Relaxed structures from a DFT study of interstitial H in amorphous In-Ga-Zn oxide (In:Ga:Zn = 3:1:1)

They can include metastable forms and reference structures, such as a clean host or a free molecule. Learned potentials proposed many of the starting structures, and made any amorphous part.

A periodic cell (Ga14HIn42O98Zn14, charge +1), relaxed in HSE06:
169
Lattice="13.0672 0 0 0 13.0672 0 0 0 13.0672" pbc="T T T"
O 3.786 2.771 0.013
O 3.581 5.378 0.104
O 4.172 11.15 0.052
Ga 5.467 2.024 0.186
Ga 0.06 8.738 0.212
O 0.041 10.512 0.388
Ga 12.572 3.845 0.511
O 6.546 9.455 0.5
O 6.955 2.921 0.754
O 1.211 3.063 0.831
O 6.557 6.499 0.895
O 11.84 2.118 1.027
In 2.471 7.147 0.992
O 9.284 1.179 1.232
O 5.632 0.643 1.344
In 7.921 8.101 1.323
In 4.628 9.526 1.31
O 9.2 4.354 1.402
Zn 4.223 12.437 1.449
O 2.47 0.244 1.462
In 9.786 11.18 1.523
In 2.866 4.016 1.629
In 7.213 4.761 1.653
In 0.375 12.231 1.688
O 11.912 4.99 1.812
O 0.548 7.931 1.773
In 7.491 0.799 2.145
O 11.299 12.42 2.098
Ga 10.862 1.153 2.248
O 9.554 9.254 2.188
O 7.975 11.774 2.425
O 2.078 5.719 2.455
O 3.159 8.55 2.517
Ga 10.126 5.253 2.699
O 8.674 6.687 2.82
O 4.959 11.079 2.792
In 0.104 6.209 3.042
O 3.639 2.843 3.108
O 6.749 8.739 3.086
Zn 1.199 9.255 3.065
Ga 6.767 10.566 3.138
O 0.418 0.696 3.315
O 0.936 11.062 3.294
In 2.448 1.172 3.397
O 6.52 4.724 3.537
O 11.173 6.524 3.85
O 10.922 1.836 3.934
In 9.783 8.165 3.995
O 7.615 1.448 4.052
In 6.861 6.783 4.228
O 9.558 4.402 4.314
O 0.953 7.756 4.401
In 12.849 2.4 4.518
O 0.142 4.514 4.514
In 3.082 7.809 4.591
Zn 0.305 12.184 4.694
O 3.635 0.197 4.751
Zn 4.388 3.095 4.823
O 4.88 6.925 4.823
In 7.648 3.528 4.859
O 6.561 11.107 4.946
In 4.396 11.381 4.901
O 11.191 9.251 5.077
Zn 7.37 12.95 5.14
O 1.627 2.006 5.337
O 3.271 9.73 5.344
In 11.178 5.061 5.474
O 8.16 7.981 5.516
O 11.798 12.688 5.689
Zn 12.707 8.175 5.844
In 10.296 1.23 5.886
O 5.911 2.772 5.89
O 9.16 12.546 5.874
O 6.916 5.466 6.039
In 10.571 10.958 6.013
O 3.372 4.199 6.063
In 1.383 5.055 6.15
Zn 7.228 9.596 6.225
O 11.567 3.075 6.282
O 2.637 6.725 6.532
O 1.158 11.974 6.513
O 8.509 2.441 6.601
In 4.773 5.853 6.589
O 12.628 6.234 6.563
In 2.496 0.606 6.659
O 6.735 0.056 7.057
In 2.377 10.33 7.109
O 3.753 11.916 7.087
O 9.953 5.489 7.244
O 8.837 10.262 7.198
Ga 6.719 1.907 7.263
O 0.728 9.05 7.317
In 7.979 6.463 7.432
Zn 9.651 3.623 7.598
O 5.95 10.056 7.612
Zn 8.403 12.141 7.683
In 12.564 12.659 7.777
Ga 3.271 3.631 7.922
O 11.365 11.002 7.941
O 11.031 1.101 8.003
O 3.65 1.829 7.969
Zn 12.462 2.596 7.99
Zn 5.457 11.908 7.956
O 1.492 4.128 8.103
O 5.583 7.234 8.119
Zn 1.81 7.473 8.114
O 11.098 8.273 8.139
O 0.824 1.193 8.169
O 4.639 4.744 8.372
In 11.642 6.256 8.439
Ga 9.538 9.178 8.511
O 3.141 8.919 8.651
Ga 5.044 8.906 8.677
O 8.468 7.763 8.915
In 12.543 9.585 8.875
O 6.429 2.087 9.065
O 7.305 5.323 9.209
O 12.046 4.105 9.275
O 9.484 3.166 9.412
O 0.405 6.949 9.406
O 8.676 12.746 9.459
Zn 9.89 1.225 9.606
Ga 5.462 5.952 9.578
O 0.426 11.761 9.692
O 5.217 12.576 9.777
Zn 1.253 0.498 9.945
In 4.313 1.532 9.897
In 0.897 3.852 10.198
O 9.574 9.998 10.159
In 7.398 3.488 10.311
H 1.678 10.747 10.301
O 2.987 3.366 10.385
O 10.714 6.156 10.411
O 5.043 9.67 10.448
Ga 10.497 4.264 10.561
O 3.902 6.56 10.574
In 7.028 0.265 10.692
In 8.415 6.571 10.717
O 6.479 7.391 10.905
O 12.31 9.47 10.893
In 3.043 8.42 10.96
O 2.275 10.384 10.99
Ga 9.414 11.682 10.959
O 10.914 12.971 10.98
O 2.877 0.377 11.062
O 0.533 1.967 11.089
O 5.612 4.623 11.237
In 4.01 11.55 11.16
In 12.76 6.68 11.349
O 8.368 1.773 11.351
O 5.596 1.535 11.522
O 8.727 4.641 11.54
In 6.891 9.482 11.544
In 12.574 11.431 11.622
O 7.631 11.497 11.571
Ga 3.877 4.198 11.731
In 10.426 8.983 11.822
O 11.007 3.276 12.044
O 0.236 4.808 11.995
In 11.852 1.352 12.143
O 1.363 7.777 12.242
O 8.621 8.13 12.257
In 5.268 6.591 12.392
O 10.295 10.947 12.576
In 1.973 1.404 12.777
O 11.674 7.696 12.813
O 0.265 13.046 12.789
O 3.957 8.159 12.922
In 9.061 2.896 12.998

A periodic cell (Ga14HIn42O98Zn14, charge +1), relaxed in r2SCAN:
169
Lattice="13.0672 0 0 0 13.0672 0 0 0 13.0672" pbc="T T T"
O 4.37 11.421 0.022
O 3.785 2.727 0.058
O 3.592 5.368 0.131
Ga 5.452 1.919 0.176
Ga 13.043 8.647 0.324
O 6.522 9.658 0.448
O 0.135 10.422 0.437
Zn 6.352 11.727 0.365
Ga 12.538 3.776 0.471
O 1.22 3.048 0.804
O 6.873 2.879 0.882
O 6.567 6.58 0.878
O 11.933 1.981 0.977
In 2.457 7.122 1.035
H 3.306 12.603 0.986
O 5.86 0.403 1.087
O 9.307 1.137 1.238
O 2.565 0.126 1.29
In 7.942 8.173 1.291
In 4.419 9.715 1.279
O 9.174 4.258 1.464
In 7.203 4.807 1.61
In 9.722 11.252 1.589
In 2.877 3.972 1.669
In 0.297 12.186 1.66
O 11.891 4.894 1.825
O 0.472 7.842 1.857
In 7.477 0.986 2.182
Ga 10.887 1.16 2.236
O 9.589 9.29 2.201
O 11.291 12.404 2.2
O 7.79 11.777 2.252
O 2.111 5.685 2.514
O 3.059 8.584 2.526
Ga 10.11 5.213 2.722
O 8.71 6.671 2.767
O 4.962 10.931 2.875
O 3.736 2.716 3.047
In 0.092 6.122 3.075
O 6.892 8.709 3.099
Zn 1.124 9.216 3.111
O 0.545 0.658 3.228
Ga 6.742 10.522 3.183
In 2.612 0.98 3.298
O 0.918 11.035 3.277
O 6.482 4.794 3.498
O 10.999 1.9 3.881
O 11.165 6.474 3.877
In 9.786 8.139 3.984
O 7.653 1.494 4.112
In 6.856 6.802 4.205
O 9.503 4.391 4.35
In 12.967 2.382 4.48
O 0.18 4.517 4.53
O 0.92 7.721 4.452
In 3.048 7.83 4.625
Zn 0.277 12.162 4.655
O 3.758 0.171 4.781
Zn 4.186 2.981 4.877
In 7.548 3.602 4.88
O 4.887 7.018 4.853
In 4.403 11.308 4.916
O 6.617 11.11 4.969
O 11.167 9.245 5.103
Zn 7.316 12.974 5.138
O 1.8 2.001 5.21
O 3.193 9.738 5.406
In 11.141 5.01 5.516
O 8.152 7.968 5.556
O 11.761 12.722 5.599
In 10.259 1.34 5.828
O 5.803 2.786 5.869
Zn 12.682 8.189 5.865
O 9.126 12.618 5.855
In 10.509 10.998 5.962
O 3.335 4.256 6.054
O 6.898 5.468 6.051
O 11.679 3.041 6.191
In 1.346 5.138 6.181
Zn 7.215 9.591 6.225
O 1.105 11.985 6.463
In 2.479 0.601 6.63
O 8.425 2.509 6.623
In 4.764 5.864 6.58
O 12.564 6.262 6.585
O 2.634 6.775 6.592
O 6.676 0.079 7.033
Ga 6.626 1.931 7.242
O 8.782 10.295 7.202
In 2.316 10.361 7.187
O 3.684 11.941 7.159
O 9.897 5.539 7.269
In 7.918 6.594 7.425
O 0.678 9.043 7.356
O 5.851 10.056 7.514
Zn 9.274 3.807 7.715
Zn 8.373 12.186 7.656
In 12.491 12.721 7.692
O 10.952 1.141 7.928
O 3.623 1.878 7.914
Ga 3.248 3.681 7.906
O 11.225 11.083 7.926
Zn 5.433 11.908 7.924
Zn 12.351 2.643 7.984
O 0.767 1.272 8.064
O 1.48 4.18 8.118
O 5.615 7.249 8.112
Zn 1.767 7.481 8.179
O 11.065 8.351 8.313
O 4.634 4.763 8.392
In 11.597 6.3 8.469
Ga 9.491 9.281 8.578
O 3.115 8.917 8.697
Ga 5.014 8.915 8.655
In 12.515 9.768 8.867
O 6.389 2.116 9.048
O 8.423 7.844 8.963
O 7.333 5.325 9.197
O 11.985 4.106 9.275
O 8.554 12.76 9.444
Zn 9.836 1.24 9.527
O 9.413 3.16 9.461
O 0.428 6.803 9.451
O 0.406 11.811 9.501
Ga 5.475 5.979 9.591
O 5.151 12.614 9.716
Zn 1.201 0.561 9.814
In 4.203 1.546 9.853
In 0.857 3.92 10.186
O 9.278 10.092 10.259
O 2.939 3.362 10.444
In 7.317 3.52 10.382
O 10.674 6.133 10.437
O 5.144 9.705 10.39
In 6.926 0.392 10.569
Ga 10.484 4.226 10.595
O 3.9 6.6 10.586
In 8.461 6.573 10.738
O 10.659 0.088 10.907
O 6.494 7.355 10.909
O 12.315 9.523 10.894
O 2.785 0.345 10.98
O 0.482 1.97 11.035
In 2.953 8.4 10.981
O 2.304 10.333 11.136
In 3.985 11.511 11.074
Ga 9.319 11.834 11.058
O 5.596 4.655 11.253
O 8.206 1.831 11.425
In 12.681 6.692 11.378
In 7.007 9.452 11.409
O 5.498 1.661 11.455
In 0.45 11.161 11.54
O 8.711 4.647 11.61
O 7.445 11.684 11.713
Ga 3.891 4.152 11.78
In 10.441 9.18 11.852
O 0.183 4.81 12.013
In 11.845 1.202 12.097
O 11.013 3.225 12.072
O 1.295 7.729 12.316
O 8.64 8.188 12.264
In 5.229 6.637 12.402
O 10.064 11.059 12.647
In 1.952 1.444 12.669
O 0.348 12.946 12.716
O 11.56 7.732 12.823
In 9.065 2.867 13.005
O 3.924 8.215 12.96

A periodic cell (Ga14HIn42O98Zn14, charge +1), relaxed in HSE06:
169
Lattice="13.0672 0 0 0 13.0672 0 0 0 13.0672" pbc="T T T"
O 4.375 11.407 0.025
O 3.793 2.722 0.063
O 3.596 5.362 0.123
Ga 5.465 1.923 0.17
Ga 13.054 8.642 0.304
O 0.143 10.415 0.427
Zn 6.349 11.729 0.368
Ga 12.534 3.779 0.461
O 6.526 9.652 0.468
O 1.22 3.05 0.766
O 6.858 2.897 0.897
O 6.576 6.566 0.866
O 11.939 1.984 0.976
In 2.456 7.118 1.028
H 3.305 12.626 1.002
O 5.886 0.412 1.082
O 2.571 0.151 1.295
O 9.302 1.201 1.254
In 7.938 8.158 1.302
In 4.421 9.707 1.277
O 9.16 4.307 1.435
In 2.861 3.968 1.644
In 7.19 4.809 1.631
In 9.719 11.224 1.599
In 0.276 12.18 1.656
O 11.892 4.889 1.824
O 0.469 7.83 1.837
In 7.486 0.991 2.179
Ga 10.887 1.167 2.229
O 9.573 9.28 2.222
O 11.27 12.411 2.161
O 7.805 11.771 2.265
O 2.083 5.671 2.47
O 3.058 8.575 2.519
Ga 10.104 5.22 2.716
O 8.709 6.678 2.786
O 4.971 10.91 2.867
O 3.689 2.744 3.059
In 0.089 6.119 3.066
O 6.889 8.698 3.105
Zn 1.127 9.209 3.083
O 0.541 0.658 3.215
Ga 6.748 10.511 3.181
In 2.593 1.001 3.303
O 0.874 11.023 3.259
O 6.504 4.801 3.52
O 11.013 1.87 3.89
O 11.167 6.471 3.872
In 9.779 8.13 3.995
O 7.627 1.492 4.102
In 6.847 6.807 4.229
O 9.516 4.384 4.34
O 0.929 7.72 4.437
In 12.958 2.387 4.483
O 0.183 4.518 4.541
In 3.047 7.838 4.624
Zn 0.288 12.17 4.648
O 3.722 0.15 4.758
Zn 4.229 3.035 4.859
In 7.567 3.599 4.886
O 4.868 6.999 4.852
In 4.399 11.311 4.886
O 6.602 11.107 4.964
O 11.146 9.239 5.112
Zn 7.33 12.97 5.145
O 1.762 1.973 5.218
O 3.209 9.741 5.398
In 11.146 5.013 5.505
O 8.148 7.964 5.561
O 11.764 12.698 5.603
In 10.279 1.31 5.829
O 5.827 2.79 5.872
Zn 12.691 8.19 5.857
O 9.139 12.605 5.858
In 10.516 10.987 5.979
O 3.332 4.262 6.056
O 6.886 5.481 6.062
O 11.657 3.045 6.191
In 1.342 5.14 6.192
Zn 7.218 9.598 6.242
O 1.119 11.987 6.457
In 2.486 0.598 6.622
O 8.446 2.499 6.611
In 4.752 5.885 6.595
O 12.557 6.259 6.584
O 2.618 6.776 6.585
O 6.691 0.084 7.041
O 3.687 11.941 7.136
Ga 6.649 1.934 7.244
O 8.795 10.293 7.216
In 2.326 10.365 7.168
O 9.907 5.52 7.265
In 7.931 6.559 7.434
O 0.678 9.071 7.355
O 5.871 10.062 7.551
Zn 9.367 3.752 7.703
Zn 8.38 12.184 7.667
In 12.513 12.711 7.68
O 10.97 1.129 7.921
O 3.607 1.877 7.926
Ga 3.244 3.679 7.897
O 11.25 11.089 7.92
Zn 5.425 11.918 7.921
Zn 12.375 2.635 7.971
O 0.774 1.254 8.062
O 1.478 4.173 8.119
O 5.597 7.257 8.124
Zn 1.769 7.51 8.176
O 11.064 8.358 8.32
O 4.607 4.783 8.391
In 11.593 6.311 8.463
Ga 9.484 9.267 8.587
O 3.116 8.944 8.691
Ga 5.013 8.924 8.672
In 12.51 9.768 8.87
O 6.396 2.125 9.047
O 8.44 7.815 8.955
O 7.314 5.338 9.207
O 11.996 4.092 9.275
O 0.406 6.837 9.436
Zn 9.858 1.221 9.523
O 9.427 3.144 9.466
O 0.399 11.811 9.514
O 8.549 12.767 9.458
Ga 5.466 5.985 9.591
O 5.147 12.617 9.722
Zn 1.191 0.55 9.822
In 4.194 1.539 9.855
In 0.854 3.892 10.192
O 9.289 10.091 10.258
In 7.329 3.537 10.362
O 10.683 6.126 10.42
O 5.139 9.704 10.413
O 2.929 3.358 10.457
In 6.924 0.408 10.568
Ga 10.493 4.225 10.592
O 3.917 6.636 10.59
In 8.46 6.581 10.743
O 6.506 7.363 10.931
O 12.308 9.555 10.889
O 10.617 0.107 10.962
O 2.783 0.347 10.984
O 0.473 1.957 11.041
In 2.982 8.422 11.002
O 2.323 10.342 11.146
In 3.994 11.523 11.087
Ga 9.299 11.827 11.072
O 5.587 4.654 11.244
O 8.148 1.874 11.45
In 12.693 6.687 11.358
In 6.988 9.444 11.445
O 5.468 1.626 11.458
In 0.467 11.155 11.541
O 8.724 4.66 11.581
O 7.428 11.684 11.704
Ga 3.896 4.134 11.786
In 10.441 9.185 11.846
O 0.17 4.809 11.99
In 11.849 1.201 12.109
O 11.006 3.223 12.076
O 1.308 7.728 12.305
O 8.645 8.195 12.271
In 5.231 6.623 12.4
In 1.951 1.434 12.668
O 10.028 11.036 12.661
O 0.348 12.937 12.719
O 11.577 7.74 12.782
In 9.055 2.897 12.999
O 3.934 8.2 12.977

A periodic cell (Ga14HIn42O98Zn14, charge -1), relaxed in r2SCAN:
169
Lattice="13.0672 0 0 0 13.0672 0 0 0 13.0672" pbc="T T T"
Ga 5.408 2.055 0.146
O 3.722 5.463 0.184
O 6.328 9.051 0.232
Ga 13.03 8.664 0.362
O 0.377 10.398 0.481
O 6.971 2.836 0.752
Ga 12.732 3.631 0.821
O 6.71 6.444 0.776
O 11.887 1.97 0.979
In 2.415 7.115 1.046
O 9.312 1.042 1.247
O 1.341 2.866 1.185
In 7.979 8.103 1.238
In 4.495 9.573 1.151
Zn 4.247 12.457 1.331
O 2.468 0.172 1.392
O 5.511 0.771 1.444
O 9.265 4.207 1.466
In 9.716 11.295 1.486
In 3.019 4.059 1.612
In 7.274 4.711 1.572
In 0.386 12.217 1.68
O 0.441 7.907 1.946
O 11.951 4.866 1.964
In 7.434 0.881 2.111
O 9.534 9.328 2.171
O 11.333 12.364 2.185
Ga 10.895 1.103 2.278
O 7.867 11.813 2.32
O 2.067 5.676 2.494
O 3.143 8.548 2.484
O 4.944 11.063 2.667
Ga 10.134 5.175 2.775
O 8.752 6.686 2.761
O 6.783 8.744 2.967
O 3.772 2.885 3.086
Ga 6.734 10.563 3.063
In 2.439 1.288 3.213
In 0.123 6.179 3.185
Zn 1.161 9.262 3.162
O 0.415 0.733 3.298
O 0.936 11.078 3.329
O 6.538 4.787 3.455
O 10.926 1.915 3.894
O 11.172 6.484 3.927
In 9.867 8.179 3.936
O 7.651 1.511 4.034
In 6.906 6.803 4.141
O 9.514 4.409 4.394
In 12.883 2.458 4.538
O 0.993 7.753 4.522
O 3.66 0.34 4.589
O 0.169 4.591 4.646
In 3.138 7.876 4.607
Zn 0.297 12.266 4.656
O 4.954 7.007 4.823
O 6.569 11.149 4.846
In 4.385 11.515 4.755
Zn 4.167 3.036 4.925
In 7.551 3.571 4.851
O 11.258 9.234 5.095
Zn 7.358 12.998 5.076
O 1.751 2.14 5.213
O 3.216 9.87 5.152
O 8.183 8.027 5.445
In 11.135 5.049 5.602
O 11.784 12.773 5.628
O 9.143 12.599 5.813
In 10.21 1.372 5.874
O 5.8 2.813 5.88
In 10.609 11.024 5.906
O 6.97 5.506 6.022
Zn 12.761 8.204 5.986
Zn 7.335 9.691 6.08
O 11.637 3.049 6.215
O 3.349 4.282 6.157
In 1.395 5.218 6.279
O 1.162 12.112 6.456
In 2.514 0.734 6.569
O 8.384 2.56 6.639
In 4.827 5.854 6.566
O 2.76 6.85 6.583
O 12.594 6.284 6.713
O 3.829 12.074 6.878
O 6.72 0.097 6.956
In 2.411 10.501 6.968
O 8.96 10.245 7.108
Ga 6.607 1.924 7.249
O 9.89 5.599 7.296
In 7.911 6.748 7.377
O 0.851 9.091 7.374
O 6.218 10.176 7.546
Zn 8.367 12.105 7.609
In 12.511 12.719 7.728
Zn 8.853 4.046 7.787
Zn 5.463 11.936 7.847
O 10.929 1.08 7.919
O 11.402 10.959 7.853
O 3.602 1.904 7.973
Zn 12.279 2.601 8.002
O 0.746 1.307 8.093
Ga 3.257 3.729 8.084
O 5.734 7.265 8.099
O 1.475 4.229 8.163
Zn 2.268 7.798 8.201
O 3.495 9.315 8.288
O 4.723 4.795 8.385
O 11.296 8.29 8.428
Ga 9.716 9.275 8.502
In 11.564 6.207 8.568
Ga 5.279 9.012 8.582
O 8.587 7.871 8.944
In 12.726 9.782 8.943
O 6.323 2.054 9.061
O 7.5 5.243 9.06
O 11.909 3.998 9.306
O 9.309 3.097 9.365
O 8.547 12.718 9.377
Zn 9.772 1.214 9.494
O 0.407 11.855 9.547
Ga 5.612 5.914 9.619
H 1.003 6.75 9.711
O 5.149 12.54 9.657
Zn 1.259 0.594 9.818
In 4.253 1.502 9.904
O 0.252 6.139 9.938
O 9.597 10.126 10.138
In 0.818 3.924 10.22
O 2.981 3.457 10.327
O 5.35 9.697 10.321
In 7.33 3.391 10.388
Ga 10.378 4.082 10.54
O 10.645 6.028 10.544
In 6.938 0.174 10.662
O 3.98 6.317 10.734
In 8.496 6.522 10.716
O 10.729 0.09 10.814
O 6.531 7.224 10.801
In 2.58 8.09 10.866
O 2.305 10.196 10.932
O 2.804 0.286 10.984
O 12.475 9.479 10.979
In 4.009 11.327 10.951
Ga 9.46 11.807 10.98
O 0.597 1.989 11.108
O 5.712 4.492 11.149
O 8.196 1.701 11.405
In 7.102 9.522 11.406
O 5.458 1.322 11.575
Ga 3.907 4.482 11.581
O 8.696 4.569 11.593
In 0.594 11.159 11.581
O 7.691 11.544 11.664
In 10.532 9.174 11.773
O 10.888 3.015 11.921
In 12.386 6.331 11.869
In 11.902 1.19 12.05
O 8.698 8.212 12.16
O 0.169 4.536 12.303
In 5.298 6.92 12.45
O 1.095 7.492 12.417
O 10.264 11.057 12.604
In 2.037 1.406 12.727
O 0.356 12.941 12.722
O 3.68 8.22 12.794
In 9.091 2.762 12.993
O 3.756 2.856 12.97
O 11.454 7.781 13.016
O 4.3 11.225 12.97

A periodic cell (Ga14HIn42O98Zn14, charge -1), relaxed in HSE06:
169
Lattice="13.0672 0 0 0 13.0672 0 0 0 13.0672" pbc="T T T"
Ga 5.426 2.064 0.123
O 3.718 5.442 0.186
O 6.35 9.098 0.298
Ga 13.025 8.658 0.369
O 0.334 10.399 0.473
O 6.955 2.876 0.754
Ga 12.721 3.645 0.804
O 6.698 6.457 0.787
O 11.887 1.98 0.972
In 2.415 7.108 1.046
O 1.332 2.88 1.123
In 4.482 9.57 1.143
O 9.299 1.107 1.266
In 7.974 8.1 1.264
Zn 4.263 12.461 1.319
O 2.479 0.185 1.385
O 5.548 0.762 1.402
O 9.256 4.252 1.442
In 9.735 11.259 1.513
In 3.001 4.042 1.593
In 7.271 4.73 1.584
In 0.378 12.224 1.668
O 0.432 7.899 1.947
O 11.952 4.855 1.981
In 7.441 0.869 2.11
O 9.542 9.308 2.19
O 11.322 12.384 2.152
Ga 10.89 1.121 2.269
O 7.889 11.805 2.326
O 2.037 5.657 2.453
O 3.14 8.539 2.478
O 4.952 11.049 2.659
Ga 10.132 5.176 2.776
O 8.752 6.69 2.78
O 6.817 8.741 3.008
O 3.734 2.894 3.088
Zn 1.169 9.259 3.148
Ga 6.739 10.559 3.057
In 2.452 1.268 3.217
In 0.123 6.173 3.187
O 0.431 0.742 3.284
O 0.903 11.075 3.303
O 6.567 4.798 3.47
O 10.957 1.892 3.904
O 11.174 6.476 3.935
O 7.631 1.505 4.022
In 9.862 8.164 3.954
In 6.903 6.806 4.171
O 9.525 4.394 4.389
In 12.901 2.464 4.538
O 1.005 7.75 4.515
O 3.658 0.309 4.572
In 3.139 7.883 4.615
Zn 0.31 12.276 4.643
O 0.187 4.593 4.658
In 4.396 11.504 4.743
In 7.56 3.56 4.846
O 4.94 6.998 4.829
O 6.566 11.149 4.838
Zn 4.172 3.07 4.919
O 11.24 9.231 5.101
O 3.215 9.875 5.135
Zn 7.379 12.995 5.084
O 1.753 2.11 5.212
O 8.185 8.016 5.467
In 11.139 5.038 5.598
O 11.794 12.75 5.627
O 9.165 12.598 5.82
In 10.243 1.353 5.875
O 5.81 2.806 5.866
In 10.62 11.017 5.923
O 6.952 5.516 6.035
Zn 12.769 8.204 5.986
Zn 7.346 9.696 6.091
O 11.649 3.045 6.204
O 3.343 4.295 6.164
In 1.393 5.231 6.297
O 1.183 12.117 6.446
In 2.53 0.727 6.564
O 8.393 2.555 6.623
In 4.813 5.873 6.585
O 2.75 6.859 6.588
O 12.585 6.277 6.714
In 2.418 10.504 6.948
O 3.837 12.072 6.857
O 6.731 0.098 6.96
O 8.977 10.248 7.12
Ga 6.618 1.923 7.239
O 9.894 5.584 7.288
In 7.904 6.727 7.392
O 0.853 9.115 7.377
O 6.24 10.18 7.567
Zn 8.375 12.107 7.617
In 12.537 12.714 7.715
Zn 8.872 4.025 7.787
O 11.436 10.968 7.841
Zn 5.461 11.938 7.844
O 10.953 1.072 7.912
O 3.589 1.905 7.981
Zn 12.3 2.6 7.993
O 0.754 1.29 8.091
Ga 3.249 3.73 8.086
O 5.728 7.271 8.118
O 1.467 4.222 8.162
Zn 2.283 7.829 8.216
O 3.516 9.347 8.259
O 4.699 4.812 8.388
O 11.295 8.289 8.421
Ga 9.711 9.26 8.51
In 11.551 6.21 8.56
Ga 5.286 9.023 8.594
O 8.594 7.852 8.941
In 12.717 9.781 8.944
O 6.322 2.066 9.046
O 7.494 5.244 9.062
O 11.91 3.992 9.308
O 9.313 3.087 9.371
O 8.549 12.732 9.383
Zn 9.797 1.204 9.488
Ga 5.605 5.911 9.63
O 0.402 11.851 9.558
H 0.986 6.751 9.72
O 5.145 12.537 9.662
Zn 1.245 0.589 9.831
In 4.255 1.494 9.897
O 0.24 6.141 9.924
O 9.644 10.137 10.127
In 0.806 3.923 10.224
O 2.958 3.462 10.332
O 5.355 9.7 10.335
In 7.332 3.395 10.376
Ga 10.377 4.082 10.541
O 10.641 6.027 10.528
In 6.939 0.185 10.655
In 8.489 6.529 10.719
O 3.99 6.297 10.752
O 6.527 7.211 10.827
O 10.705 0.098 10.857
In 2.565 8.093 10.873
O 2.807 0.303 10.981
O 12.467 9.486 10.97
O 2.32 10.206 10.973
In 4.014 11.33 10.957
Ga 9.448 11.803 10.982
O 0.584 1.992 11.112
O 5.71 4.47 11.142
O 8.152 1.726 11.424
In 7.068 9.526 11.463
O 5.45 1.315 11.56
Ga 3.907 4.469 11.575
O 8.695 4.581 11.571
In 0.593 11.148 11.58
O 7.672 11.539 11.626
In 12.384 6.353 11.839
In 10.524 9.185 11.774
O 10.86 3 11.917
In 11.902 1.196 12.059
O 8.686 8.226 12.158
O 0.117 4.551 12.28
O 1.096 7.494 12.431
In 5.285 6.872 12.452
O 10.21 11.039 12.62
In 2.038 1.404 12.719
O 0.359 12.937 12.715
O 3.699 8.194 12.804
O 3.764 2.844 12.968
In 9.068 2.787 12.989
O 11.457 7.786 12.986
O 4.296 11.215 12.97
